Relaxed surfaces of CuIn2Al2F15 (P-1)

Miller indices refer to the conventional cell with roughly a = 4.9 Å, b = 5.3 Å, c = 18.1 Å, alpha = 92.3°, beta = 97.8°, gamma = 90.0°. A slab's termination, or an adsorbate's site, needn't be the most stable one. Unless it was free, the lattice is the bulk crystal's, which may come from another functional.

A (001) slab (8 Al, 4 Cu, 60 F and 8 In atoms, net moment 1.3 μB), relaxed in r2SCAN+rVV10 with the first 44 atoms held:
80
Lattice="5.3012 0 0 0.0009 9.8176 0 0 0 32.278" pbc="T T F"
F 1.159 3.245 11.903
F 4.007 3.975 11.912
F 1.159 8.154 11.903
F 4.008 8.884 11.912
Al 4.899 2.488 12.351
Al 4.899 7.397 12.351
In 2.249 0.006 12.454
In 2.249 4.915 12.454
F 0.477 1.005 12.868
F 3.356 1.714 12.862
F 0.478 5.914 12.868
F 3.356 6.622 12.862
F 5.1 3.144 14.043
F 5.101 8.053 14.043
F 2.442 4.237 14.393
F 2.442 9.146 14.393
F 4.182 0.799 15.531
F 1.735 1.492 15.507
F 4.182 5.708 15.531
F 1.735 6.401 15.507
Al 2.637 0.029 16.047
In 5.287 2.489 16
Al 2.638 4.938 16.047
In 5.288 7.398 16
F 3.544 3.466 16.547
F 1.086 4.165 16.529
F 3.545 8.375 16.547
F 1.087 9.074 16.529
F 2.832 0.717 17.697
F 2.833 5.626 17.697
F 0.193 1.821 17.961
F 0.194 6.73 17.961
F 1.94 3.282 19.129
F 4.783 3.981 19.112
F 1.94 8.19 19.129
F 4.783 8.89 19.112
Al 0.388 2.509 19.611
Al 0.389 7.418 19.611
In 3.04 0.049 19.658
In 3.04 4.958 19.658
F 4.145 1.739 20.127
F 4.145 6.648 20.127
F 1.291 1.046 20.151
F 1.291 5.955 20.151
F 1.864 9.23 7.056
F 3.434 6.015 8.207
F 0.764 6.392 8.221
F 3.472 1.063 8.298
F 0.775 1.472 8.292
Cu 1.93 0.012 8.73
Cu 1.933 5.029 8.775
Cu 4.592 2.424 8.88
Cu 4.582 7.352 8.906
F 3.061 3.539 8.97
F 0.406 3.945 8.973
F 3.078 8.396 9.227
F 0.382 8.818 9.197
F 2.032 0.678 10.506
F 2.05 5.666 10.541
F 4.688 1.836 10.691
F 4.704 6.694 10.692
F 0.597 3.193 21.285
F 0.577 8.105 21.284
F 3.358 4.246 21.596
F 3.118 9.223 21.654
F 5.025 0.774 22.266
F 2.453 6.36 22.508
F 4.887 5.922 22.922
F 2.466 1.537 22.992
In 0.571 2.418 23.22
Al 3.353 4.994 23.237
In 0.931 7.513 23.246
Al 3.612 0.153 23.251
F 1.846 4.033 23.663
F 4.557 8.551 23.805
F 4.389 3.698 23.89
F 2.154 9.102 23.95
F 4.508 1.18 24.488
F 3.222 5.836 24.86
F 1.407 6.534 25.058

A (11-1) slab (12 Al, 6 Cu, 90 F and 12 In atoms, net moment 0.3 μB), relaxed in r2SCAN+rVV10:
120
Lattice="7.2252 0 0 -2.2054 17.9825 0 0 0 25.0996" pbc="T T F"
F 1.407 10.358 7.244
F 0.703 2.851 7.329
F 4.661 6.511 7.32
F 5.355 14.069 7.278
F 1.187 16.498 7.704
F 3.97 1.525 8.225
F -0.829 11.197 8.31
F 5.759 3.855 8.373
F 0.746 5.194 8.386
F 2.49 7.515 8.381
F 4.697 8.819 8.424
F 1.324 12.638 8.449
F 3.123 14.801 8.368
F -1.973 16.239 8.496
F 1.683 0.397 8.686
Al 0.253 3.453 8.846
Al 4.202 7.085 8.847
Al 0.909 10.885 8.778
Al 4.82 14.467 8.851
In 1.157 14.667 8.9
In 0.606 7.124 9.032
In 4.552 10.753 9.031
In 3.899 3.408 9.058
Cu 1.252 17.851 9.062
Cu 4.942 17.956 9.121
F 0.323 9.138 9.236
F 4.277 12.752 9.261
F 3.118 17.523 9.294
F 6.808 1.799 9.408
F 3.59 5.423 9.367
F 2.58 10.496 9.447
F 1.939 3.13 9.5
F 5.888 6.765 9.503
F -0.735 14.129 9.483
F 0.669 16.394 10.024
F -0.069 4.116 10.538
F 0.514 11.337 10.523
F 3.853 7.675 10.571
F 4.424 14.939 10.579
F 3.46 0.759 10.754
F 1.787 14.155 10.849
F 5.136 10.333 10.945
F -1.785 17.482 10.87
F 4.57 3.184 10.958
F 1.216 6.752 10.95
F 0.85 1.896 11.91
F 2.512 4.227 12.049
F -0.834 7.878 11.999
F 1.429 9.073 12.027
F 3.096 11.468 11.985
F 5.35 12.649 12.028
F -0.266 15.141 12.028
F 2.053 16.423 12.127
F 5.692 0.694 12.186
F 4.744 5.417 12.152
Cu 0.277 0.253 12.55
Cu 3.89 0.253 12.55
In 0.537 3.851 12.545
Al 4.747 11.032 12.548
In 1.126 11.077 12.518
Al 1.415 14.738 12.488
Al 4.159 3.751 12.612
In 4.448 7.412 12.582
Al 0.827 7.457 12.551
In 5.038 14.638 12.555
F 0.83 13.072 12.948
F -0.118 17.795 12.913
F 3.521 2.067 12.973
F 5.84 3.348 13.071
F 0.225 5.84 13.071
F 2.479 7.021 13.115
F 4.146 9.416 13.073
F -0.817 10.612 13.1
F 3.062 14.263 13.051
F 4.724 16.593 13.189
F 4.359 11.737 14.149
F 1.004 15.306 14.141
F 0.134 1.007 14.229
F 0.439 8.156 14.155
F 3.787 4.334 14.25
F 2.115 17.73 14.346
F 1.151 3.55 14.521
F 1.722 10.814 14.529
F 5.06 7.152 14.577
F -1.582 14.373 14.561
F 4.905 2.095 15.076
F 6.31 4.361 15.617
F -0.313 11.724 15.597
F 3.635 15.359 15.599
F 2.994 7.993 15.653
F 1.985 13.066 15.733
F -1.234 16.69 15.691
F 2.456 0.966 15.806
F 1.298 5.737 15.839
F 5.252 9.351 15.864
Cu 0.633 0.533 15.978
Cu 4.322 0.638 16.038
In 1.675 15.081 16.042
In 1.023 7.736 16.068
In 4.968 11.365 16.067
In 4.417 3.823 16.199
Al 0.755 4.022 16.249
Al 4.665 7.605 16.321
Al 1.372 11.405 16.253
Al 5.321 15.036 16.254
F 6.096 0.109 16.413
F 0.322 2.251 16.604
F 2.451 3.688 16.731
F 4.25 5.851 16.651
F 0.878 9.67 16.676
F 3.084 10.974 16.719
F 4.828 13.295 16.714
F -0.184 14.634 16.727
F -0.822 7.292 16.789
F 1.604 16.964 16.874
F 4.388 1.991 17.396
F 0.22 4.42 17.822
F 0.913 11.978 17.78
F 4.871 15.638 17.771
F 4.168 8.132 17.855

A (1-10) slab (12 Al, 6 Cu, 90 F and 12 In atoms, net moment 0.2 μB), relaxed in r2SCAN+rVV10:
120
Lattice="7.2246 0 0 -2.2431 17.9855 0 0 0 25.1373" pbc="T T F"
F 1.584 10.519 7.303
F -1.731 14.191 7.288
F 0.984 3.105 7.377
F 4.888 6.793 7.351
F 1.435 16.407 7.683
F 3.351 1.516 8.314
F -0.867 10.503 8.296
F 3.1 14.096 8.315
F 5.774 3.139 8.375
F 2.442 6.795 8.358
F 0.635 12.644 8.431
F 0.034 5.241 8.482
F 3.905 8.888 8.483
F 4.494 16.243 8.451
Al 0.873 10.88 8.806
Al 4.817 14.465 8.83
F -0.486 17.49 8.777
Al 0.284 3.461 8.881
Al 4.184 7.111 8.862
In 1.181 14.589 8.871
In 4.466 10.756 9.039
In 3.868 3.356 9.072
In 0.554 7.114 9.07
Cu 1.355 17.751 9.082
Cu 4.97 17.897 9.129
F 5.404 0.35 9.194
F 1.023 9.081 9.308
F 5.008 12.694 9.306
F 0.448 1.694 9.419
F 4.329 5.342 9.35
F 1.958 3.876 9.545
F 5.846 7.572 9.535
F 2.544 11.259 9.503
F -0.763 14.897 9.485
F 1.83 16.232 10.02
F 0.241 11.131 10.522
F 4.172 14.712 10.534
F -0.302 3.832 10.589
F 3.576 7.412 10.585
F 3.154 0.455 10.813
F 1.41 13.838 10.845
F 4.826 10.073 10.94
F -2.044 17.223 10.862
F 4.272 2.895 11.01
F 0.924 6.492 10.989
F 6.604 1.46 11.987
F -0.017 8.636 12.029
F 2.498 10.045 12.032
F 3.868 12.201 11.977
F -0.852 13.728 12.005
F 1.955 2.818 12.132
F 3.3 4.955 12.141
F 5.836 6.453 12.084
F 0.471 15.986 12.088
F 2.899 17.262 12.222
Al 4.16 10.513 12.544
In 0.554 10.58 12.529
In 4.41 14.128 12.523
Al 0.81 14.229 12.473
In 0.017 3.334 12.614
Al 0.267 6.949 12.594
In 3.873 6.882 12.608
Cu 1.092 17.724 12.569
Cu 4.704 17.724 12.569
Al 3.617 3.233 12.664
F 1.528 0.2 12.915
F 3.956 1.477 13.049
F 1.126 12.508 12.996
F 2.471 14.644 13.005
F 5.279 3.734 13.132
F 1.928 7.417 13.106
F 4.444 8.826 13.108
F 5.816 11.01 13.053
F 0.559 5.262 13.16
F 5.047 16.002 13.15
F 3.503 10.97 14.149
F 0.155 14.567 14.127
F -0.399 7.389 14.197
F 6.47 0.24 14.275
F 3.017 3.624 14.292
F 1.273 17.008 14.324
F 4.729 13.63 14.549
F 0.255 2.751 14.604
F 4.186 6.332 14.615
F 0.851 10.05 14.552
F 2.597 1.231 15.117
F 1.883 6.203 15.635
F 5.805 9.89 15.602
F 2.469 13.586 15.592
F 5.189 2.566 15.652
F 3.979 15.768 15.718
F -0.581 4.768 15.831
F 3.404 8.381 15.829
F 0.098 12.12 15.787
F -0.977 17.112 15.943
Cu 4.439 17.551 16.008
In -0.039 6.707 16.099
In 3.873 10.348 16.067
In 0.559 14.106 16.065
Cu 0.829 17.697 16.055
In 3.246 2.873 16.266
Al 6.835 2.998 16.307
Al 3.554 6.583 16.332
Al 0.242 10.352 16.275
Al 4.143 14.001 16.256
F 2.67 17.958 16.36
F -0.067 1.22 16.686
F 3.791 4.818 16.706
F 0.522 8.575 16.655
F 4.393 12.222 16.655
F 1.327 3.367 16.823
F 5.294 6.959 16.841
F 1.985 10.667 16.779
F -1.347 14.323 16.763
F 1.076 15.946 16.823
F 2.992 1.055 17.454
F 6.158 3.271 17.85
F 2.843 6.943 17.834
F -0.461 10.669 17.787
F 3.443 14.358 17.761

A (02-1) slab (20 Al, 10 Cu, 150 F and 20 In atoms), relaxed in r2SCAN+rVV10:
200
Lattice="4.9088 0 0 0.0562 36.075 0 0 0 27.0008" pbc="T T F"
F 1.232 21.85 6.727
F 4.07 3.685 6.83
F 1.462 7.651 6.833
F 4.161 11.219 6.758
F 1.517 15.129 6.891
F 1.435 29.293 6.932
F 4.257 32.841 6.851
F 3.945 25.596 7.014
F 1.265 0.448 7.23
F 4.029 19.396 7.448
F 4.274 16.604 8.03
F 0.614 5.202 8.195
In 0.122 7.228 8.157
Al 0.039 10.934 8.184
F 0.693 12.629 8.211
In 0.165 14.644 8.185
In 4.922 21.428 8.17
Al 4.89 3.501 8.252
F 4.377 9.213 8.264
F 4.354 23.463 8.304
Al 4.856 25.192 8.34
In 0.108 28.862 8.263
Al 4.954 32.574 8.321
F 4.319 1.767 8.416
F 0.673 26.859 8.378
F 4.361 30.847 8.4
F 0.696 34.287 8.398
Cu 0.094 0.012 8.471
Cu 0.135 18.242 8.464
F 1.237 19.684 8.518
F 1.586 10.388 8.876
F 1.531 3.013 8.953
F 1.496 24.64 9.047
F 1.596 32.008 8.974
F 3.303 6.691 9.164
F 3.33 14.105 9.162
F 1.554 17.35 9.349
F 3.286 21.05 9.349
F 3.301 28.296 9.28
F 3.442 35.503 9.324
F 4.133 11.275 9.71
F 4.066 3.917 9.755
F 4.131 32.876 9.849
F 4.063 25.513 9.881
F 1.06 7.582 9.979
F 1.055 14.852 10.039
F 4.021 18.404 10
F 0.985 21.822 10.036
F 0.969 0.381 10.068
F 1.067 29.221 10.088
In 2.411 3.317 10.841
F 1.828 5.296 10.785
Al 2.522 6.969 10.794
F 3.19 8.646 10.807
In 2.495 10.598 10.77
F 1.916 12.589 10.767
Al 2.558 14.29 10.808
F 3.198 16.007 10.865
Cu 2.497 17.766 10.94
Al 2.442 21.29 10.91
F 3.075 22.99 10.95
In 2.385 24.921 10.928
F 1.815 26.912 10.915
Al 2.514 28.569 10.902
F 3.212 30.235 10.931
In 2.495 32.158 10.878
F 1.784 34.088 10.927
F 3.199 1.423 10.971
F 1.846 19.542 11
Cu 2.543 35.783 10.955
F 3.983 6.344 11.627
F 4.043 13.664 11.594
F 3.978 27.966 11.748
F 0.738 2.678 11.848
F 0.832 9.943 11.795
F 3.917 20.757 11.782
F 0.989 17.174 11.899
F 0.797 31.637 11.932
F 4.06 35.17 11.886
F 0.717 24.338 11.991
F 1.734 7.242 12.401
F 1.804 14.512 12.426
F 3.441 18.107 12.535
F 1.634 21.623 12.496
F 1.727 28.886 12.51
F 1.549 0.013 12.579
F 3.428 3.571 12.647
F 3.526 10.889 12.56
F 3.397 25.276 12.731
F 3.463 32.513 12.688
F 0.669 4.662 13.409
In 0.037 6.632 13.446
F 4.307 8.611 13.447
Al 0.09 10.266 13.412
F 0.789 11.924 13.355
In 0.105 13.87 13.422
F 4.228 15.781 13.428
F 4.29 1.251 13.509
Al 0.008 2.963 13.469
Cu 0.028 17.481 13.5
Al 4.956 32 13.532
F 0.674 33.712 13.492
Cu 0.056 35.519 13.5
F 0.736 19.181 13.573
In 4.859 21.093 13.578
F 4.175 23.039 13.646
Al 4.874 24.697 13.588
F 0.657 26.352 13.554
In 4.927 28.33 13.555
F 4.295 30.301 13.592
F 1.501 2.449 14.313
F 1.567 9.687 14.27
F 1.438 24.074 14.441
F 1.536 31.392 14.354
F 3.415 34.95 14.422
F 3.237 6.076 14.491
F 3.33 13.339 14.504
F 1.523 16.856 14.466
F 3.16 20.451 14.575
F 3.23 27.721 14.599
F 4.247 10.625 15.01
F 4.167 3.326 15.069
F 3.975 17.789 15.102
F 0.96 35.867 15.115
F 1.047 14.206 15.218
F 4.132 25.02 15.206
F 4.226 32.285 15.153
F 0.986 6.997 15.253
F 0.921 21.299 15.407
F 0.981 28.619 15.374
F 3.118 15.421 16.001
F 1.765 33.54 16.029
Cu 2.477 35.255 16.046
F 3.18 0.874 16.074
In 2.469 2.805 16.123
F 1.752 4.728 16.07
Al 2.45 6.393 16.099
F 3.149 8.051 16.086
In 2.579 10.042 16.073
F 1.889 11.973 16.051
Al 2.522 13.673 16.091
Cu 2.467 17.197 16.061
F 1.766 18.956 16.136
Al 2.406 20.673 16.193
F 3.048 22.374 16.234
In 2.469 24.365 16.231
F 1.774 26.317 16.194
Al 2.442 27.993 16.207
F 3.136 29.667 16.216
In 2.553 31.646 16.16
F 3.897 5.742 16.913
F 3.995 34.582 16.933
F 3.979 13.141 16.965
F 0.943 16.559 17.001
F 3.909 20.111 16.961
F 3.904 27.381 17.021
F 0.901 9.45 17.119
F 0.833 2.087 17.152
F 0.898 31.046 17.245
F 0.831 23.688 17.29
F 1.663 6.667 17.721
F 1.678 13.913 17.652
F 3.41 17.613 17.651
F 1.578 35.535 17.676
F 1.634 20.858 17.838
F 1.661 28.272 17.836
F 3.368 2.955 18.027
F 3.468 10.323 17.954
F 3.433 31.95 18.048
F 3.378 24.575 18.124
F 3.727 15.279 18.482
Cu 4.829 16.72 18.536
Cu 4.87 34.95 18.53
F 4.268 0.676 18.602
F 0.603 4.116 18.6
F 4.291 8.104 18.623
F 0.645 33.196 18.585
Al 0.01 2.389 18.68
In 4.856 6.1 18.737
Al 0.108 9.771 18.661
F 0.61 11.5 18.697
F 0.587 25.75 18.736
Al 0.074 31.462 18.749
In 0.042 13.535 18.831
In 4.799 20.319 18.816
F 4.271 22.333 18.79
Al 4.925 24.029 18.817
In 4.842 27.734 18.844
F 4.35 29.761 18.806
F 0.69 18.359 18.97
F 0.935 15.567 19.553
F 3.699 34.515 19.771
F 1.019 9.367 19.987
F 0.707 2.122 20.15
F 3.529 5.67 20.069
F 3.447 19.833 20.11
F 0.803 23.744 20.243
F 3.502 27.312 20.168
F 0.894 31.277 20.171
F 3.732 13.113 20.274

A (001) slab (4 Al, 2 Cu, 30 F and 4 In atoms), relaxed in r2SCAN+rVV10:
40
Lattice="4.9088 0 0 -0.0005 5.3012 0 0 0 32.0131" pbc="T T F"
F 0.742 0.956 7.215
F 3.394 0.166 8.287
F 3.963 2.669 8.253
Al 4.88 1.136 8.695
In 2.448 3.822 8.995
F 1.36 2.145 9.375
F 0.742 4.888 9.364
F 4.177 1.337 10.409
F 3.173 3.984 10.897
F 1.671 0.416 12.004
F 0.986 3.299 11.992
In 4.86 1.532 12.359
Al 2.451 4.185 12.562
F 3.211 2.621 12.989
F 3.929 5.097 12.992
F 1.788 4.398 14.229
F 0.671 1.769 14.294
F 3.401 0.799 15.531
F 3.912 3.462 15.552
Cu 4.881 1.892 16.007
Cu 2.426 4.543 16.007
F 0.941 0.322 16.461
F 1.452 2.985 16.482
F 4.182 2.015 17.719
F 3.064 4.687 17.785
F 1.641 1.163 19.024
F 0.924 3.989 19.021
Al 2.401 4.9 19.451
In 4.901 2.252 19.654
F 3.867 0.485 20.021
F 3.181 3.368 20.009
F 1.679 5.101 21.116
F 0.676 2.447 21.604
F 3.492 1.639 22.639
F 4.11 4.197 22.649
In 2.404 5.263 23.018
Al 4.882 2.648 23.318
F 1.459 3.618 23.726
F 0.889 1.115 23.76
F 4.111 2.828 24.798

A (1-10) slab (12 Al, 6 Cu, 90 F and 12 In atoms, net moment 1.5 μB), relaxed in r2SCAN+rVV10:
120
Lattice="7.2246 0 0 -2.2431 17.9855 0 0 0 25.0974" pbc="T T F"
F 3.001 0.421 7.3
F 4.858 10.058 7.304
F 1.647 13.973 7.347
F 4.254 2.846 7.372
F 0.977 6.501 7.407
F 6.621 1.553 8.318
F 2.453 10.121 8.341
F 3.878 12.225 8.322
F -0.851 13.811 8.316
F 1.867 2.966 8.399
F 3.345 5.013 8.428
F 5.792 6.532 8.413
F -0.011 8.679 8.452
F 0.548 16.024 8.506
F 2.835 17.411 8.559
Al 4.2 10.49 8.796
Al 0.881 14.278 8.833
F 4.985 16.008 8.805
Al 3.595 3.241 8.901
Al 0.301 6.942 8.891
In 4.409 14.067 8.932
In 0.574 10.535 9.035
Cu 1.015 17.8 8.98
Cu 4.595 17.813 8.998
In 0.004 3.322 9.115
In 3.879 6.853 9.068
F 1.104 12.468 9.31
F 1.414 0.192 9.36
F 4.408 8.785 9.44
F -1.368 11.034 9.425
F 5.273 3.767 9.495
F 0.52 5.23 9.542
F 1.971 7.422 9.528
F 3.773 1.555 9.557
F 2.554 14.646 9.556
F 3.594 10.885 10.51
F 0.229 14.47 10.534
F 2.999 3.683 10.598
F -0.32 7.285 10.605
F 6.371 0.091 10.825
F 1.297 17.145 10.764
F 0.95 9.827 10.919
F 4.835 13.561 10.874
F 0.34 2.574 10.985
F 4.259 6.221 10.983
F -0.008 11.939 11.934
F 3.31 8.367 12.015
F 5.841 9.798 11.995
F 2.543 13.46 11.99
F 3.944 15.702 11.971
F 2.635 1.225 12.092
F 5.248 2.59 12.056
F 6.624 4.701 12.083
F 1.937 6.188 12.062
F -0.999 17.022 12.133
Al 0.278 10.255 12.52
In 3.895 10.307 12.514
In 0.561 13.851 12.501
Al 4.189 13.969 12.495
Cu 0.815 17.462 12.549
Cu 4.427 17.462 12.549
Al -0.317 2.97 12.603
In 3.312 3.088 12.597
In -0.023 6.632 12.584
Al 3.594 6.684 12.578
F 1.935 10.752 13.035
F 4.473 12.238 13.014
F -1.375 14.349 13.041
F 1.237 15.714 13.006
F 2.628 17.903 12.965
F -0.072 1.237 13.126
F 1.33 3.48 13.107
F 5.256 7.142 13.102
F 0.562 8.572 13.082
F 3.881 5 13.163
F -0.387 10.719 14.115
F 3.532 14.365 14.113
F 6.262 3.379 14.223
F 2.922 7.113 14.178
F 4.726 16.848 14.273
F 0.332 17.779 14.334
F 4.192 9.654 14.493
F 0.874 13.256 14.499
F 3.643 2.469 14.563
F 0.278 6.054 14.587
F 1.318 2.293 15.541
F 0.099 15.384 15.54
F 1.901 9.517 15.569
F 3.353 11.709 15.555
F -1.401 13.173 15.603
F 5.241 5.906 15.673
F -0.536 8.154 15.658
F 2.458 16.748 15.737
F 2.769 4.471 15.787
In -0.006 10.086 16.029
In 3.868 13.617 15.982
In 3.298 6.405 16.063
Cu 0.615 17.125 16.117
Cu 4.259 17.111 16.099
In 6.688 2.872 16.165
Al 3.571 9.997 16.206
Al 0.277 13.698 16.197
F 6.112 0.931 16.292
Al 2.991 2.662 16.265
Al -0.327 6.449 16.302
F -1.205 17.513 16.538
F 3.324 0.915 16.591
F 3.883 8.261 16.645
F 5.305 10.407 16.684
F 0.528 11.926 16.669
F 2.005 13.973 16.699
F 4.724 3.128 16.781
F -0.006 4.714 16.775
F 1.419 6.818 16.757
F 4.476 15.386 16.779
F 2.895 10.438 17.69
F -0.381 14.093 17.726
F 2.226 2.966 17.75
F 6.239 6.881 17.793
F 0.872 16.518 17.798

A (11-1) slab (12 Al, 6 Cu, 90 F and 12 In atoms, net moment 1.5 μB), relaxed in r2SCAN+rVV10:
120
Lattice="7.2252 0 0 -2.2054 17.9825 0 0 0 25.1366" pbc="T T F"
F 0.121 1.023 7.317
F 1.865 10.473 7.274
F -1.168 14.515 7.288
F 1.308 3.397 7.377
F 4.632 6.254 7.812
F 5.185 9.113 8.34
F -0.304 11.511 8.251
F 1.897 12.877 8.294
F 3.666 15.176 8.258
F 4.617 2.397 8.364
F 1.394 5.72 8.398
F 6.456 4.445 8.49
F 2.371 0.989 8.624
F 2.96 8.047 8.568
F -1.415 16.712 8.565
Al 1.422 11.161 8.745
Al -1.815 14.942 8.792
F 1.516 16.832 8.805
Al 0.898 3.959 8.946
In 1.763 14.82 8.928
Cu 0.549 0.568 9.012
Cu 4.154 0.692 9.013
In 4.49 4.379 9.006
In 5.072 11.113 8.974
Al 4.585 7.535 9.098
F 4.837 13.135 9.141
In 1.086 7.54 9.196
F 5.927 0.213 9.345
F 0.75 9.536 9.399
F 3.115 10.829 9.418
F 2.601 3.776 9.516
F 6.324 7.156 9.456
F -0.158 14.55 9.547
F 0.329 2.376 9.584
F 3.976 6.132 10.056
F 1.089 11.808 10.445
F 4.929 15.323 10.507
F 0.584 4.724 10.627
F 4.474 8.418 10.693
F 1.038 0.091 10.818
F 3.885 1.148 10.84
F 5.094 3.772 10.921
F 5.728 10.825 10.888
F 2.328 14.653 10.876
F 1.768 7.238 11.082
F 3.651 11.945 11.9
F -1.322 13.15 11.942
F 1.457 2.432 12.042
F 0.29 15.682 12.013
F 6.243 1.194 12.136
F -0.284 8.355 12.066
F 1.962 9.552 12.069
F 2.519 16.92 12.076
F 3.075 4.746 12.154
F 5.365 5.947 12.269
In 1.685 11.578 12.448
Al 5.314 11.545 12.469
In -1.644 15.144 12.486
Al 1.947 15.256 12.542
Cu 0.832 0.76 12.568
Cu 4.444 0.76 12.568
Al 4.736 4.247 12.595
In 1.102 4.359 12.65
In 4.998 7.925 12.688
Al 1.369 7.958 12.668
F 1.318 13.556 12.868
F 2.646 0.326 13.001
F 3.608 14.757 12.983
F 4.164 2.582 13.06
F 6.393 3.82 13.123
F 4.721 9.95 13.067
F -0.258 11.147 13.071
F -1.999 17.07 13.095
F 0.78 6.353 13.195
F 3.032 7.558 13.237
F 4.915 12.264 14.055
F 0.955 8.677 14.249
F 1.59 15.73 14.215
F 5.004 0.372 14.296
F 0.626 1.429 14.319
F 4.355 4.849 14.261
F 2.209 11.085 14.443
F -1.126 14.778 14.51
F 1.755 4.18 14.629
F 5.595 7.694 14.691
F 2.707 13.371 15.081
F -0.384 4.952 15.59
F 4.082 15.727 15.62
F -0.871 17.127 15.553
F 3.568 8.673 15.718
F 5.934 9.966 15.738
F 0.359 12.346 15.68
F 2.962 1.307 15.792
In 5.597 11.963 15.94
F 1.846 6.368 15.995
Al 2.099 11.968 16.038
Cu 4.735 0.828 16.124
Cu 1.115 0.952 16.124
In 2.193 15.123 16.13
In 4.921 4.683 16.209
In 1.611 8.39 16.163
Al -1.44 15.544 16.191
F 5.167 2.671 16.332
Al 1.274 4.561 16.344
Al 5.261 8.342 16.391
F 6.518 0.531 16.513
F 0.873 2.791 16.572
F 3.723 11.455 16.569
F 0.227 15.057 16.646
F 5.29 13.783 16.739
F 4.786 6.626 16.843
F 1.499 10.389 16.796
F 2.066 17.106 16.773
F 3.017 4.326 16.879
F -0.238 7.991 16.886
F 2.051 13.249 17.324
F 1.543 0.497 17.82
F 0.626 4.987 17.849
F -1.849 16.105 17.759
F 4.819 9.03 17.863
